Relaxed crystal structures

NaErCl4 (P2/c), relaxed in r2SCAN:
{"group": "P2/c", "cell": {"a": 6.307, "b": 7.611, "c": 6.723, "beta": 92.01}, "sites": [["Na", "2e", 0, 0.1441, 0.25], ["Er", "2f", 0.5, 0.6559, 0.25], ["Cl", "4g", 0.2461, 0.1237, 0.593], ["Cl", "4g", 0.2738, 0.3945, 0.068]]}

NaMgCl3 (R-3), relaxed in r2SCAN:
{"group": "R-3", "cell": {"a": 6.499, "c": 18.535}, "sites": [["Na", "6c", 0, 0, 0.3529], ["Mg", "6c", 0, 0, 0.1608], ["Cl", "18f", 0.3238, 0.0285, 0.2434]]}

NaBaLaCl6 (P3), relaxed in r2SCAN:
{"group": "P3", "cell": {"a": 7.693, "c": 4.595}, "sites": [["Na", "1a", 0, 0, 0.03], ["La", "1b", "1/3", "2/3", 0.2974], ["Ba", "1c", "2/3", "1/3", 0.7955], ["Cl", "3d", 0.3668, 0.3033, 0.2962], ["Cl", "3d", 0.6064, 0.7058, 0.8002]]}

NaCaLaCl6 (P3), relaxed in r2SCAN:
{"group": "P3", "cell": {"a": 7.489, "c": 4.388}, "sites": [["Na", "1a", 0, 0, 0.02], ["La", "1b", "1/3", "2/3", 0.2585], ["Ca", "1c", "2/3", "1/3", 0.7603], ["Cl", "3d", 0.3868, 0.3038, 0.2584], ["Cl", "3d", 0.6157, 0.7002, 0.7592]]}

NaCaAcCl6 (P3), relaxed in r2SCAN:
{"group": "P3", "cell": {"a": 7.539, "c": 4.508}, "sites": [["Na", "1a", 0, 0, 0.02], ["Ac", "1b", "1/3", "2/3", 0.2576], ["Ca", "1c", "2/3", "1/3", 0.7594], ["Cl", "3d", 0.387, 0.2988, 0.2556], ["Cl", "3d", 0.6204, 0.6987, 0.7578]]}

NaLi3Cl4 (Pm-3m), relaxed in r2SCAN:
{"group": "Pm-3m", "cell": {"a": 5.265}, "sites": [["Na", "1a", 0, 0, 0], ["Li", "3c", 0, 0.5, 0.5], ["Cl", "1b", 0.5, 0.5, 0.5], ["Cl", "3d", 0.5, 0, 0]]}

Cs2NaYCl6 (Fm-3m), relaxed in r2SCAN:
{"group": "Fm-3m", "cell": {"a": 10.738}, "sites": [["Y", "4a", 0, 0, 0], ["Na", "4b", 0.5, 0.5, 0.5], ["Cs", "8c", 0.25, 0.25, 0.25], ["Cl", "24e", 0.2447, 0, 0]]}

NaTl2YCl6 (I4/m), relaxed in r2SCAN:
{"group": "I4/m", "cell": {"a": 7.305, "c": 10.771}, "sites": [["Y", "2a", 0, 0, 0], ["Na", "2b", 0, 0, 0.5], ["Tl", "4d", 0, 0.5, 0.25], ["Cl", "4e", 0, 0, 0.2444], ["Cl", "8h", 0.3126, 0.1777, 0]]}
